Relaxed structures from a DFT study of interstitial Pd at the intrinsic stacking fault on (111) in Ge (Fd-3m)

They can include metastable forms, forms that only their symmetry keeps from distorting, and reference structures, such as a clean host or a free molecule. Many lattices were held, and may come from another functional. Learned potentials proposed many of the starting structures, and made any amorphous part.

A periodic cell with the fault and a point defect at one site (192 Ge and 1 Pd atoms), relaxed in r2SCAN:
193
Lattice="12.0491 -6.9566 0 0 13.9131 0 0 0 26.2725" pbc="T T T"
Ge 10.038 -3.478 2.438
Ge -0.001 0 2.436
Ge 4.014 -0.001 2.439
Ge 8.03 0 2.437
Ge 12.047 0 2.439
Ge 2.006 3.478 2.439
Ge 6.022 3.478 2.439
Ge 10.039 3.478 2.438
Ge 4.014 6.955 2.438
Ge 8.031 6.956 2.439
Ge 2.006 10.434 2.439
Ge 6.022 10.434 2.439
Ge 8.031 -4.638 3.257
Ge 12.047 -4.638 3.255
Ge 6.023 -1.161 3.256
Ge 10.037 -1.159 3.254
Ge 4.015 2.318 3.257
Ge 8.032 2.319 3.255
Ge 12.047 2.319 3.257
Ge 2.006 5.797 3.256
Ge 6.024 5.797 3.256
Ge 10.041 5.798 3.254
Ge 4.015 9.273 3.255
Ge 2.006 12.753 3.255
Ge 12.046 -4.638 5.713
Ge 6.023 -1.162 5.713
Ge 10.036 -1.158 5.711
Ge 4.015 2.318 5.715
Ge 8.033 2.319 5.713
Ge 2.005 5.797 5.714
Ge 6.025 5.797 5.713
Ge 10.043 5.799 5.711
Ge -0.001 9.275 5.715
Ge 4.015 9.27 5.712
Ge 8.031 9.275 5.715
Ge 2.007 12.751 5.713
Ge 10.04 -5.797 6.533
Ge 8.032 -2.32 6.533
Ge 12.043 -2.317 6.525
Ge 2.005 1.157 6.527
Ge 6.026 1.157 6.527
Ge 10.041 1.16 6.533
Ge 4.015 4.639 6.528
Ge 8.037 4.64 6.525
Ge 2.007 8.115 6.534
Ge 6.025 8.115 6.533
Ge 0 11.593 6.533
Ge 4.015 11.588 6.526
Ge 8.032 -2.321 8.99
Ge 12.043 -2.316 8.979
Ge 2.005 1.157 8.98
Ge 6.026 1.157 8.98
Ge 10.041 1.159 8.99
Ge 4.016 4.639 8.981
Ge 8.038 4.64 8.978
Ge 2.006 8.116 8.991
Ge 6.024 8.116 8.99
Ge 10.038 8.116 8.99
Ge -0.001 11.592 8.99
Ge 4.015 11.587 8.98
Ge 6.024 -3.479 9.814
Ge 10.042 -3.479 9.814
Ge 4.016 -0.006 9.784
Ge 8.034 -0.001 9.809
Ge 2.003 3.48 9.784
Ge 6.03 3.48 9.785
Ge 10.04 3.478 9.813
Ge 0 6.955 9.813
Ge 4.016 6.957 9.81
Ge 8.032 6.955 9.813
Ge 12.048 6.956 9.809
Ge 2.008 10.435 9.814
Ge 6.024 -3.478 12.291
Ge 10.041 -3.478 12.291
Ge 4.018 -0.018 12.258
Ge 8.053 -0.01 12.287
Ge 1.994 3.489 12.258
Ge 6.041 3.487 12.259
Ge 10.042 3.48 12.29
Ge 12.034 6.947 12.286
Ge 0 6.955 12.291
Ge 4.018 6.978 12.287
Ge 8.035 6.956 12.29
Ge 2.009 10.434 12.291
Ge 10.036 -5.795 13.118
Ge 8.032 -2.325 13.119
Ge 12.045 -2.318 13.118
Ge 2.001 1.155 13.094
Ge 6.034 1.153 13.094
Ge 10.046 1.163 13.119
Ge 4.016 4.648 13.094
Ge 8.036 4.639 13.118
Ge 2.003 8.118 13.119
Ge 6.03 8.118 13.119
Ge 0 11.589 13.119
Ge 4.015 11.589 13.118
Pd 4.02 2.319 14.381
Ge 10.035 -5.794 15.595
Ge 8.033 -2.325 15.596
Ge 12.045 -2.318 15.596
Ge 1.997 1.153 15.631
Ge 6.039 1.151 15.631
Ge 10.048 1.162 15.596
Ge 8.037 4.64 15.596
Ge 4.017 4.654 15.63
Ge 2.003 8.12 15.596
Ge 6.03 8.121 15.596
Ge 0 11.588 15.596
Ge 4.015 11.59 15.596
Ge 6.025 -3.476 16.422
Ge 10.042 -3.478 16.422
Ge 8.058 -0.013 16.427
Ge 10.042 3.479 16.421
Ge 12.029 6.945 16.426
Ge 0.002 6.956 16.421
Ge 4.018 6.985 16.428
Ge 8.034 6.957 16.421
Ge 2.009 10.436 16.422
Ge 4.019 -0.019 16.455
Ge 1.993 3.49 16.455
Ge 6.043 3.489 16.454
Ge 6.023 -3.478 18.88
Ge 10.04 -3.479 18.88
Ge 4.015 -0.006 18.908
Ge 8.034 -0.001 18.885
Ge 2.002 3.482 18.908
Ge 6.029 3.482 18.907
Ge 10.04 3.478 18.879
Ge -0.001 6.957 18.88
Ge 4.015 6.959 18.886
Ge 8.031 6.957 18.879
Ge 12.046 6.956 18.884
Ge 2.007 10.435 18.88
Ge 8.032 -4.637 19.697
Ge 12.044 -4.639 19.708
Ge 6.029 -1.162 19.708
Ge 10.043 -1.16 19.701
Ge 4.016 2.32 19.708
Ge 8.038 2.317 19.707
Ge 2.007 5.804 19.708
Ge 6.025 5.804 19.708
Ge 10.038 5.796 19.701
Ge -0.001 9.276 19.697
Ge 4.016 9.279 19.702
Ge 2.003 12.751 19.708
Ge 8.031 -4.637 22.157
Ge 12.043 -4.639 22.164
Ge 6.027 -1.161 22.165
Ge 10.041 -1.16 22.161
Ge 4.015 2.319 22.164
Ge 8.035 2.317 22.164
Ge 12.047 2.319 22.157
Ge 2.007 5.802 22.165
Ge 6.023 5.802 22.165
Ge 10.037 5.796 22.16
Ge 4.015 9.278 22.161
Ge 2.003 12.751 22.165
Ge 4.015 -2.317 22.979
Ge 8.035 -2.32 22.98
Ge 2.006 1.159 22.978
Ge 6.025 1.159 22.979
Ge 10.043 1.159 22.98
Ge 0 4.638 22.979
Ge 4.016 4.64 22.979
Ge 8.031 4.638 22.979
Ge 12.045 4.636 22.98
Ge 2.007 8.12 22.98
Ge 6.024 8.12 22.981
Ge 10.036 8.115 22.979
Ge 4.014 -2.318 25.437
Ge 8.032 -2.32 25.437
Ge 12.047 -2.319 25.436
Ge 2.006 1.159 25.436
Ge 6.023 1.159 25.436
Ge 10.04 1.158 25.437
Ge 4.014 4.638 25.436
Ge 8.03 4.638 25.436
Ge 12.046 4.636 25.437
Ge 2.006 8.117 25.437
Ge 6.022 8.118 25.438
Ge 10.037 8.115 25.436
Ge 12.047 -6.957 26.251
Ge 6.023 -3.477 26.255
Ge 10.04 -3.479 26.254
Ge 4.015 0.001 26.254
Ge 8.031 0 26.252
Ge 2.007 3.478 26.254
Ge 6.023 3.478 26.254
Ge 10.039 3.478 26.254
Ge -0.001 6.957 26.254
Ge 4.015 6.957 26.253
Ge 8.03 6.956 26.254
Ge 2.006 10.436 26.254

A periodic cell with the fault and a point defect at one site (192 Ge and 1 Pd atoms), relaxed in r2SCAN:
193
Lattice="12.0491 -6.9566 0 0 13.9131 0 0 0 26.2725" pbc="T T T"
Ge 10.03 -3.473 2.426
Ge 4.014 0 2.437
Ge 8.024 0.005 2.431
Ge 12.045 -0.002 2.434
Ge 2.005 3.48 2.436
Ge 6.025 3.483 2.43
Ge 10.037 3.478 2.436
Ge 4.014 6.959 2.436
Ge 8.031 6.959 2.434
Ge 12.045 6.957 2.436
Ge 2.003 10.43 2.43
Ge 6.015 10.438 2.431
Ge 8.023 -4.633 3.243
Ge 12.038 -4.632 3.243
Ge 10.031 -1.154 3.243
Ge 4.02 2.324 3.245
Ge 2.005 12.747 3.245
Ge 6.022 -1.158 3.256
Ge 8.028 2.322 3.255
Ge 12.045 2.316 3.251
Ge 2.008 5.799 3.254
Ge 6.025 5.801 3.25
Ge 10.039 5.796 3.254
Ge 4.012 9.277 3.255
Ge 12.016 -4.62 5.698
Ge 6.024 -1.16 5.717
Ge 10.025 -1.152 5.697
Ge 4.023 2.325 5.702
Ge 8.026 2.322 5.715
Ge 12.044 2.313 5.708
Ge 2.008 5.799 5.713
Ge 6.026 5.803 5.708
Ge 10.038 5.795 5.713
Ge 4.01 9.278 5.715
Ge 8.018 9.282 5.698
Ge 2.004 12.743 5.701
Ge 1.989 1.17 6.449
Ge 4.017 -2.317 6.536
Ge 8.033 -2.32 6.536
Ge 12.033 -2.299 6.511
Ge 6.023 1.157 6.536
Ge 10.034 1.16 6.531
Ge 4.023 4.642 6.528
Ge 8.03 4.64 6.534
Ge 2.005 8.117 6.534
Ge 6.02 8.12 6.53
Ge 10.016 8.119 6.512
Ge -0.001 11.586 6.528
Ge 2.055 1.129 8.87
Ge 4.041 -2.325 8.995
Ge 8.059 -2.336 8.997
Ge 12.045 -2.288 8.96
Ge 6.041 1.138 8.995
Ge 10.034 1.156 8.989
Ge 8.043 4.64 8.992
Ge 4.081 4.654 8.986
Ge 2.01 8.102 8.993
Ge 6.022 8.12 8.988
Ge 10.011 8.1 8.961
Ge 0.016 11.526 8.986
Ge 2.038 3.581 9.737
Ge 11.976 6.877 9.739
Ge 6.047 -3.484 9.817
Ge 10.077 -3.5 9.816
Ge 4.026 -0.007 9.806
Ge 8.047 -0.018 9.817
Ge 12.039 0.012 9.817
Ge 6.056 3.456 9.82
Ge 10.038 3.464 9.818
Ge 4.027 6.964 9.818
Ge 8.017 6.957 9.817
Ge 2.042 10.417 9.82
Pd 1.083 1.695 11.064
Ge 6.05 -3.486 12.294
Ge 10.081 -3.502 12.299
Ge 4.032 -0.009 12.306
Ge 8.051 -0.02 12.295
Ge 12.041 0.012 12.296
Ge 6.057 3.455 12.295
Ge 10.039 3.463 12.293
Ge 4.028 6.964 12.293
Ge 8.018 6.957 12.296
Ge 2.044 10.418 12.295
Ge 2.041 3.586 12.362
Ge 11.973 6.871 12.363
Ge 4.046 -2.327 13.121
Ge 8.063 -2.338 13.118
Ge 6.045 1.136 13.121
Ge 10.035 1.156 13.127
Ge 8.044 4.64 13.124
Ge 4.081 4.655 13.129
Ge 2.011 8.102 13.123
Ge 6.023 8.119 13.126
Ge 0.016 11.525 13.129
Ge 2.063 1.123 13.248
Ge 0.001 4.669 13.156
Ge 10.014 8.097 13.156
Ge 4.014 -2.318 15.598
Ge 8.032 -2.319 15.597
Ge 12.032 -2.304 15.625
Ge 6.022 1.16 15.598
Ge 10.034 1.162 15.603
Ge 4.022 4.641 15.606
Ge 8.031 4.641 15.601
Ge 2.004 8.115 15.601
Ge 6.018 8.121 15.602
Ge 10.019 8.122 15.624
Ge 0 11.587 15.606
Ge 1.988 1.171 15.686
Ge 6.023 -3.473 16.423
Ge 10.032 -3.473 16.442
Ge 4.019 -0.001 16.432
Ge 8.028 -0.001 16.423
Ge 12.042 0.012 16.436
Ge 2.001 3.505 16.439
Ge 6.027 3.478 16.426
Ge 10.037 3.48 16.426
Ge 4.013 6.96 16.426
Ge 8.019 6.957 16.436
Ge 12.023 6.95 16.439
Ge 2.01 10.434 16.426
Ge 6.021 -3.476 18.88
Ge 10.034 -3.475 18.894
Ge 4.015 0 18.887
Ge 8.028 0 18.88
Ge 12.044 0.008 18.89
Ge 2.005 3.49 18.892
Ge 6.022 3.478 18.882
Ge 10.035 3.48 18.883
Ge 4.011 6.959 18.883
Ge 8.022 6.956 18.89
Ge 12.035 6.952 18.892
Ge 2.007 10.436 18.883
Ge 12.046 -4.636 19.699
Ge 6.023 -1.159 19.702
Ge 10.036 -1.155 19.703
Ge 4.012 2.322 19.699
Ge 8.03 2.318 19.7
Ge 12.045 2.326 19.703
Ge 2.003 5.807 19.707
Ge 6.016 5.797 19.703
Ge 10.029 5.796 19.707
Ge 4.015 9.278 19.699
Ge 8.026 9.277 19.703
Ge 2.003 12.755 19.699
Ge 12.045 -4.636 22.157
Ge 2.002 -1.157 22.157
Ge 6.02 -1.158 22.159
Ge 10.035 -1.156 22.16
Ge 4.011 2.322 22.157
Ge 8.028 2.32 22.158
Ge 12.044 2.324 22.16
Ge 2.003 5.802 22.162
Ge 6.018 5.798 22.16
Ge 10.033 5.798 22.162
Ge 4.013 9.278 22.158
Ge 8.026 9.278 22.16
Ge 10.036 -5.795 22.974
Ge 4.011 -2.316 22.974
Ge 8.027 -2.316 22.976
Ge 12.044 -2.316 22.974
Ge 2.004 1.162 22.976
Ge 6.019 1.162 22.974
Ge 10.037 1.163 22.977
Ge 4.01 4.64 22.977
Ge 8.027 4.639 22.976
Ge 12.044 4.641 22.977
Ge 2.004 8.121 22.976
Ge 6.02 8.118 22.977
Ge 10.036 -5.795 25.431
Ge 4.009 -2.316 25.43
Ge 8.025 -2.315 25.431
Ge 12.044 -2.317 25.431
Ge 2.004 1.161 25.434
Ge 6.018 1.163 25.43
Ge 10.036 1.161 25.434
Ge 4.011 4.64 25.434
Ge 8.029 4.64 25.432
Ge 12.044 4.64 25.434
Ge 2.004 8.117 25.431
Ge 6.02 8.118 25.434
Ge 6.017 -3.475 26.247
Ge 10.034 -3.475 26.244
Ge 8.025 0.004 26.247
Ge 12.046 0.001 26.249
Ge 6.022 3.482 26.247
Ge 8.03 6.959 26.249
Ge 2.003 10.435 26.247
Ge 12.044 -6.954 26.251
Ge 4.013 0.002 26.251
Ge 2.004 3.481 26.251
Ge 10.036 3.48 26.251
Ge 4.012 6.96 26.251

A periodic cell with the fault and a point defect at one site (192 Ge and 1 Pd atoms), relaxed in r2SCAN:
193
Lattice="12.0491 -6.9566 0 0 13.9131 0 0 0 26.2725" pbc="T T T"
Pd 2.005 0.376 1.344
Ge 10.03 -3.46 2.449
Ge 8.046 -0.003 2.439
Ge 2.007 3.416 2.422
Ge 10.041 3.432 2.431
Ge 6.033 3.497 2.448
Ge 0.011 6.94 2.442
Ge 4.004 6.941 2.441
Ge 8.018 6.954 2.439
Ge 6.023 10.389 2.432
Ge 4.146 -0.023 2.516
Ge 11.918 6.935 2.518
Ge 2.007 10.426 2.455
Ge 12.011 -4.641 3.286
Ge 6.099 -1.23 3.289
Ge 10.049 -1.149 3.269
Ge 4.053 2.314 3.284
Ge 8.024 2.309 3.265
Ge 9.967 5.726 3.288
Ge 2.009 5.753 3.25
Ge 6.017 5.807 3.268
Ge 0.009 9.255 3.265
Ge 4.007 9.255 3.265
Ge 8.041 9.265 3.266
Ge 2.008 12.707 3.339
Ge 8.033 -4.636 5.727
Ge 12.041 -4.621 5.74
Ge 6.033 -1.168 5.745
Ge 10.042 -1.152 5.729
Ge 4.023 2.335 5.739
Ge 8.031 2.32 5.726
Ge 2.007 5.793 5.715
Ge 6.021 5.804 5.728
Ge 10.031 5.788 5.744
Ge 0.001 9.277 5.725
Ge 4.014 9.277 5.725
Ge 2.007 -1.139 5.773
Ge 6.026 1.16 6.546
Ge 10.041 1.166 6.546
Ge 2.008 8.113 6.539
Ge 6.024 8.122 6.545
Ge 10.038 8.116 6.546
Ge 4.018 -2.319 6.554
Ge 8.043 -2.32 6.556
Ge 2.008 1.186 6.554
Ge 0 4.65 6.555
Ge 4.016 4.65 6.554
Ge 8.021 4.636 6.556
Ge 12.047 4.637 6.554
Ge 4.018 -2.321 9.008
Ge 8.037 -2.32 9.01
Ge 12.047 -2.312 9.009
Ge 2.006 1.168 9.008
Ge 6.024 1.159 9.003
Ge 10.039 1.163 9.002
Ge 4.015 4.645 9.008
Ge 8.025 4.637 9.009
Ge 12.044 4.635 9.008
Ge 2.006 8.115 8.998
Ge 6.023 8.12 9.002
Ge 10.038 8.115 9.003
Ge 6.028 -3.477 9.829
Ge 10.044 -3.479 9.828
Ge -0.001 0.001 9.822
Ge 4.015 0.002 9.823
Ge 8.034 0.002 9.824
Ge 12.047 0.006 9.827
Ge 2.007 3.486 9.829
Ge 6.02 3.478 9.827
Ge 10.036 3.48 9.828
Ge 4.016 6.963 9.826
Ge 8.029 6.958 9.824
Ge 2.007 10.434 9.822
Ge 6.026 -3.474 12.301
Ge 10.042 -3.475 12.301
Ge 0 0.005 12.297
Ge 4.016 0.005 12.297
Ge 8.034 0.005 12.299
Ge 2.008 3.485 12.302
Ge 6.023 3.482 12.301
Ge 10.04 3.482 12.301
Ge 0 6.963 12.3
Ge 4.017 6.963 12.299
Ge 8.032 6.961 12.298
Ge 2.009 10.438 12.297
Ge 10.039 -5.794 13.123
Ge 4.015 -2.314 13.121
Ge 8.033 -2.314 13.123
Ge 12.048 -2.313 13.124
Ge 2.007 1.165 13.123
Ge 6.024 1.162 13.124
Ge 10.04 1.164 13.126
Ge 4.016 4.644 13.123
Ge 8.032 4.642 13.122
Ge 2.008 8.12 13.124
Ge 6.024 8.12 13.126
Ge 0 11.598 13.121
Ge 10.04 -5.79 15.597
Ge 4.015 -2.311 15.595
Ge 8.031 -2.31 15.596
Ge 12.048 -2.311 15.597
Ge 2.008 1.168 15.598
Ge 6.025 1.166 15.598
Ge 10.04 1.167 15.6
Ge 4.017 4.645 15.597
Ge 8.034 4.646 15.595
Ge 2.008 8.121 15.597
Ge 6.025 8.124 15.6
Ge 0.001 11.601 15.595
Ge 6.024 -3.469 16.418
Ge 10.038 -3.47 16.414
Ge 0 0.007 16.417
Ge 4.017 0.007 16.418
Ge 8.033 0.008 16.42
Ge 2.009 3.488 16.418
Ge 6.028 3.487 16.413
Ge 10.043 3.488 16.418
Ge 0 6.963 16.419
Ge 4.017 6.963 16.419
Ge 8.034 6.964 16.419
Ge 2.009 10.44 16.413
Ge 12.047 -6.949 18.873
Ge 6.021 -3.468 18.873
Ge 10.034 -3.468 18.867
Ge 4.016 0.007 18.874
Ge 8.031 0.009 18.875
Ge 12.047 0.005 18.874
Ge 2.007 3.489 18.874
Ge 6.03 3.488 18.866
Ge 10.043 3.488 18.873
Ge 4.016 6.962 18.874
Ge 8.032 6.965 18.875
Ge 2.007 10.435 18.866
Ge 8.028 -4.628 19.688
Ge 12.042 -4.625 19.679
Ge 2.008 -1.16 19.679
Ge 10.039 -1.152 19.691
Ge 6.024 -1.15 19.695
Ge 4.023 2.332 19.679
Ge 8.036 2.329 19.688
Ge 2.008 5.807 19.695
Ge 6.026 5.805 19.69
Ge 10.04 5.806 19.694
Ge 0 9.28 19.688
Ge 4.016 9.28 19.688
Ge 8.025 -4.629 22.146
Ge 12.033 -4.623 22.135
Ge 10.038 -1.155 22.15
Ge 4.03 2.333 22.134
Ge 8.038 2.328 22.146
Ge 6.025 5.802 22.149
Ge -0.001 9.276 22.146
Ge 4.015 9.276 22.146
Ge 2.007 12.725 22.135
Ge 6.024 -1.149 22.155
Ge 2.007 5.808 22.155
Ge 10.039 5.807 22.154
Ge 2.007 1.149 22.869
Ge 10.032 -5.783 22.967
Ge 4.023 -2.323 22.968
Ge 8.031 -2.312 22.973
Ge 6.032 1.174 22.968
Ge 10.042 1.163 22.969
Ge -0.001 4.648 22.971
Ge 4.016 4.648 22.97
Ge 8.033 4.645 22.972
Ge 12.041 4.633 22.968
Ge 2.008 8.128 22.978
Ge 6.022 8.119 22.969
Ge 2.006 1.219 25.291
Ge 10.008 -5.745 25.426
Ge 4.029 -2.313 25.425
Ge 8.027 -2.301 25.433
Ge 12.047 -2.287 25.43
Ge 6.054 1.211 25.426
Ge 10.041 1.164 25.429
Ge 12.035 4.643 25.425
Ge 4.017 4.669 25.429
Ge 8.037 4.656 25.432
Ge 2.007 8.149 25.44
Ge 6.021 8.121 25.428
Ge 6.028 -3.479 26.244
Ge 4.09 0.004 26.206
Ge 2.008 3.501 26.215
Ge 10.036 3.477 26.244
Ge 11.973 6.96 26.206
Ge 10.041 -3.439 26.261
Ge 8.036 0.015 26.251
Ge 6.024 3.517 26.261
Ge 0.003 6.982 26.254
Ge 4.012 6.981 26.254
Ge 8.028 6.972 26.251
Ge 2.008 10.472 26.264

A periodic cell with the fault and a point defect at one site (192 Ge and 1 Pd atoms), relaxed in r2SCAN:
193
Lattice="12.0491 -6.9566 0 0 13.9131 0 0 0 26.2725" pbc="T T T"
Ge 8.092 -0.03 0.029
Ge 6.137 3.544 -0.002
Ge 11.995 6.925 0.028
Ge 4.019 7.022 0.029
Ge 6.024 -3.479 2.442
Ge 10.04 -3.478 2.442
Ge 4.017 -0.032 2.447
Ge 1.981 3.494 2.447
Ge 6.052 3.494 2.448
Ge 10.042 3.48 2.442
Ge -0.001 6.956 2.442
Ge 8.034 6.957 2.442
Ge 2.008 10.434 2.441
Ge 8.036 -0.002 2.479
Ge 4.017 6.96 2.479
Ge 12.047 6.955 2.479
Ge 4.017 2.319 3.209
Ge 8.033 -4.637 3.259
Ge 12.042 -4.633 3.28
Ge 6.026 -1.168 3.281
Ge 10.048 -1.163 3.275
Ge 8.042 2.323 3.281
Ge 2.001 5.803 3.281
Ge 6.033 5.803 3.281
Ge 10.035 5.794 3.274
Ge 0.001 9.276 3.259
Ge 4.017 9.284 3.274
Ge 2.009 12.745 3.28
Ge 8.032 -4.638 5.721
Ge 12.043 -4.639 5.735
Ge 6.029 -1.163 5.736
Ge 10.046 -1.162 5.732
Ge 4.016 2.319 5.685
Ge 8.038 2.317 5.735
Ge 2.008 5.803 5.735
Ge 6.025 5.802 5.735
Ge 10.036 5.794 5.732
Ge 0 9.276 5.721
Ge 4.016 9.282 5.732
Ge 2.004 12.75 5.735
Ge 8.037 -2.322 6.548
Ge 2.013 1.163 6.534
Ge 6.02 1.163 6.534
Ge 10.046 1.158 6.548
Ge 4.017 4.632 6.534
Ge 12.046 4.635 6.547
Ge 2.008 8.121 6.547
Ge 6.025 8.121 6.547
Ge 10.037 8.115 6.547
Ge 4.017 -2.315 6.55
Ge 0.003 4.637 6.55
Ge 8.031 4.637 6.551
Ge 4.015 -2.318 9.004
Ge 8.033 -2.321 9.002
Ge 2.009 1.16 8.992
Ge 6.02 1.16 8.992
Ge 10.042 1.158 9.002
Ge 0 4.636 9.004
Ge 4.015 4.633 8.992
Ge 8.031 4.636 9.004
Ge 12.046 4.635 9.002
Ge 2.006 8.118 9.002
Ge 6.024 8.118 9.002
Ge 10.037 8.115 9.002
Ge 6.024 -3.477 9.824
Ge 10.042 -3.479 9.823
Ge 0.001 0.001 9.815
Ge 4.015 0.001 9.82
Ge 8.03 0.001 9.815
Ge 2.009 3.477 9.82
Ge 6.022 3.477 9.82
Ge 10.039 3.477 9.824
Ge 0.001 6.955 9.824
Ge 4.016 6.954 9.815
Ge 8.031 6.955 9.823
Ge 2.008 10.436 9.823
Ge 6.024 -3.478 12.297
Ge 10.042 -3.478 12.297
Ge 0.001 0.001 12.291
Ge 4.016 0.001 12.294
Ge 8.031 0.001 12.291
Ge 2.009 3.477 12.294
Ge 6.024 3.478 12.294
Ge 10.04 3.479 12.297
Ge 0 6.956 12.297
Ge 4.016 6.954 12.291
Ge 8.032 6.955 12.297
Ge 2.009 10.435 12.297
Ge 10.041 -5.798 13.117
Ge 4.015 -2.318 13.123
Ge 8.032 -2.319 13.117
Ge 2.008 1.159 13.119
Ge 6.022 1.159 13.119
Ge 10.039 1.158 13.117
Ge 0.001 4.636 13.122
Ge 4.015 4.636 13.119
Ge 8.03 4.636 13.123
Ge 2.008 8.115 13.117
Ge 6.023 8.114 13.117
Ge -0.001 11.594 13.117
Ge 10.042 -5.797 15.59
Ge 4.016 -2.317 15.598
Ge 8.032 -2.318 15.59
Ge 2.01 1.16 15.593
Ge 6.023 1.16 15.593
Ge 10.039 1.16 15.59
Ge 0.002 4.636 15.598
Ge 4.016 4.636 15.593
Ge 8.031 4.636 15.598
Ge 2.008 8.114 15.59
Ge 6.025 8.114 15.59
Ge 0.001 11.594 15.59
Ge 10.039 -3.477 16.412
Ge 0.002 0.001 16.409
Ge 4.017 0.003 16.421
Ge 8.032 0.001 16.41
Ge 12.048 0.002 16.411
Ge 2.012 3.476 16.421
Ge 6.022 3.477 16.421
Ge 10.044 3.479 16.412
Ge 4.017 6.955 16.41
Ge 8.036 6.959 16.412
Ge 2.008 10.432 16.412
Ge 6.026 10.432 16.411
Ge 10.036 -3.477 18.866
Ge 0.002 0.001 18.863
Ge 4.016 0.006 18.88
Ge 8.03 0.001 18.863
Ge 12.045 0.003 18.866
Ge 2.013 3.475 18.879
Ge 6.02 3.475 18.879
Ge 10.045 3.48 18.866
Ge 4.016 6.953 18.863
Ge 8.036 6.959 18.866
Ge 2.007 10.43 18.866
Ge 6.025 10.429 18.866
Ge 8.033 -4.638 19.692
Ge 12.045 -4.636 19.678
Ge 6.025 -1.165 19.678
Ge 10.036 -1.157 19.681
Ge 4.017 2.319 19.727
Ge 8.038 2.32 19.678
Ge 2.004 5.8 19.678
Ge 6.029 5.8 19.678
Ge 10.046 5.8 19.681
Ge 0 9.275 19.692
Ge 4.016 9.269 19.681
Ge 2.008 12.748 19.678
Ge 12.041 -4.642 22.132
Ge 6.032 -1.165 22.133
Ge 10.034 -1.156 22.138
Ge 8.041 2.314 22.133
Ge 2.008 5.806 22.132
Ge 6.025 5.806 22.133
Ge 10.047 5.801 22.139
Ge 4.016 9.267 22.139
Ge 2 12.748 22.132
Ge 8.033 -4.638 22.155
Ge 4.017 2.319 22.203
Ge 0 9.275 22.154
Ge 12.046 -2.317 22.933
Ge 8.036 4.639 22.934
Ge 4.016 11.59 22.933
Ge 10.041 -5.798 22.971
Ge 8.034 -2.319 22.972
Ge 1.983 1.145 22.965
Ge 6.051 1.143 22.966
Ge 10.042 1.158 22.972
Ge 4.017 4.669 22.966
Ge 2.009 8.116 22.972
Ge 6.024 8.117 22.972
Ge -0.001 11.594 22.971
Ge 8.031 -2.325 25.435
Ge 11.989 -2.287 25.383
Ge 1.896 1.096 25.414
Ge 6.137 1.091 25.416
Ge 10.05 1.164 25.435
Ge 8.087 4.669 25.384
Ge 4.014 4.769 25.416
Ge 2.002 8.117 25.434
Ge 6.033 8.121 25.435
Ge 10.034 8.119 25.434
Ge 4.013 11.525 25.383
Ge -0.001 11.586 25.434
Pd 4.015 2.318 25.857
Ge 6.031 -3.481 26.251
Ge 10.031 -3.483 26.251
Ge 4.02 -0.135 26.27
Ge 1.892 3.547 26.27
Ge 10.048 3.475 26.251
Ge 0.001 6.963 26.251
Ge 8.034 6.964 26.251
Ge 1.999 10.428 26.251
